Relaxed structures from a DFT study of gaseous PtCl(CO); name: carbonylchloroplatinum

They can include metastable forms and fragments. An ion may have rearranged or come apart. Learned potentials proposed many of the starting structures.

The neutral form of PtCl(CO) (1 C, 1 Cl, 1 O and 1 Pt atoms, doublet), relaxed in ωB97X-D3(BJ):
4
pbc="F F F"
Pt 0.422 -0.442 0.242
Cl 1.861 -1.948 1.096
C -0.777 0.814 -0.46
O -1.506 1.576 -0.878

The cation of PtCl(CO) (1 C, 1 Cl, 1 O and 1 Pt atoms, charge +1, singlet), relaxed in ωB97X-D3(BJ):
4
pbc="F F F"
Pt -0.923 -0.881 -0.226
Cl 0.324 -1.421 1.461
C 0.009 0.681 -0.535
O 0.59 1.621 -0.7

The anion of PtCl(CO) (1 C, 1 Cl, 1 O and 1 Pt atoms, charge -1, singlet), relaxed in ωB97X-D3(BJ):
4
pbc="F F F"
Pt 0.381 -0.412 0.223
Cl 1.845 -1.983 1.09
C -0.746 0.802 -0.441
O -1.48 1.593 -0.872
